Relaxed structures from a DFT study of the aqueous cleavage of the In-N bond of In(OH)F(H2O)-NHIn(OH)2(H2O) (a cluster model of InN) by HCl; 3 further explicit waters, its parts already together

They can include metastable forms and fragments. Learned potentials proposed many of the starting structures.

The reactants' complex (1 Cl, 1 F, 15 H, 2 In, 1 N and 8 O atoms, singlet), relaxed in B3LYP-D4 in a continuum of water:
28
pbc="F F F"
O 3.197 -2.998 0.233
In 1.89 -1.474 -0.158
O 3.307 0.295 0.34
O 0.29 -2.973 -0.843
N 0.54 -0.605 1.314
In -0.369 1.228 0.629
O -1.343 2.864 1.4
O -0.389 0.904 -1.549
F 1.528 2.175 0.447
Cl -2.284 -1.6 -1.9
O -2.41 0.178 0.661
O 1.697 -0.507 -2
O -3.872 2.463 0.64
H 3.999 -2.638 0.64
H 2.721 1.105 0.408
H 0.021 -3.614 -0.165
H -0.55 -2.544 -1.161
H 1.064 -0.429 2.177
H -0.801 3.661 1.303
H -1.094 0.249 -1.772
H 3.745 0.208 1.201
H -4.048 2.816 -0.245
H -2.509 -0.433 -0.111
H -3.109 0.879 0.566
H -0.196 -1.275 1.558
H 1.474 -1.145 -2.695
H -2.972 2.81 0.889
H 0.475 0.399 -1.808

The products' complex (1 Cl, 1 F, 15 H, 2 In, 1 N and 8 O atoms, singlet), relaxed in B3LYP-D4 in a continuum of water:
28
pbc="F F F"
O -2.45 -1.112 -1.723
In -0.901 0.311 -1.577
O -0.62 1.059 -3.474
O 0.79 1.738 -0.926
N -1.983 1.278 0.104
In 1.142 -0.03 2.436
O 0.144 -1.601 1.537
O 0.395 1.737 1.688
F 3.071 -0.156 1.695
Cl 1.357 -0.181 4.816
O -2.568 -1.899 0.893
O 0.533 -1.274 -1.021
O 2.932 -0.003 -0.937
H -2.194 -1.825 -2.327
H -1.31 1.538 0.846
H 1.655 1.293 -1.075
H 0.732 1.838 0.071
H -2.487 2.122 -0.181
H 0.452 -2.448 1.896
H 0.652 2.493 2.239
H -1.243 0.625 -4.077
H 3.76 -0.171 -1.41
H -2.559 -1.683 -0.075
H -1.633 -1.776 1.171
H -2.662 0.624 0.504
H 1.464 -0.94 -1.083
H 3.131 -0.069 0.03
H 0.399 -1.489 -0.039

An intermediate (1 Cl, 1 F, 15 H, 2 In, 1 N and 8 O atoms, singlet), relaxed in B3LYP-D4 in a continuum of water:
28
pbc="F F F"
O 0.612 -3.217 -0.227
In 0.55 -1.482 1.322
O 2.04 -0.437 0.287
O 0.397 0.297 2.735
N -1.375 -1.017 0.435
In -1.208 -0.157 -1.561
O 0.916 0.353 -1.886
O 0.953 -2.704 2.92
F -0.542 -2.093 -2.212
Cl -2.92 -0.11 -3.292
O 0.642 3.07 -2.051
O -0.465 2.402 1.432
O -1.461 1.879 -0.956
H 1.517 -3.492 -0.444
H 2.798 -1.013 0.105
H -0.221 0.149 3.469
H -0.859 2.199 0.529
H -1.936 -1.874 0.389
H 1.434 0.057 -1.05
H 1.017 1.337 -1.955
H 0.967 -3.626 2.623
H 0.214 -2.856 -1.077
H 1.094 3.592 -1.371
H -0.222 2.786 -1.636
H 0.256 3.027 1.262
H -1.887 -0.373 1.044
H -2.37 2.188 -1.082
H 0.061 1.115 2.246

A reactant or product on its own (1 Cl, 1 F, 3 H, 1 In and 2 O atoms, singlet), relaxed in B3LYP-D4 in a continuum of water:
8
pbc="F F F"
O 2.074 0.388 -0.19
In 0.122 0.668 0.269
O -0.838 -1.23 -0.378
F -0.192 0.565 2.263
Cl -1.327 2.287 -0.697
H 2.245 0.718 -1.087
H -0.34 -2.03 -0.13
H -1.745 -1.365 -0.05
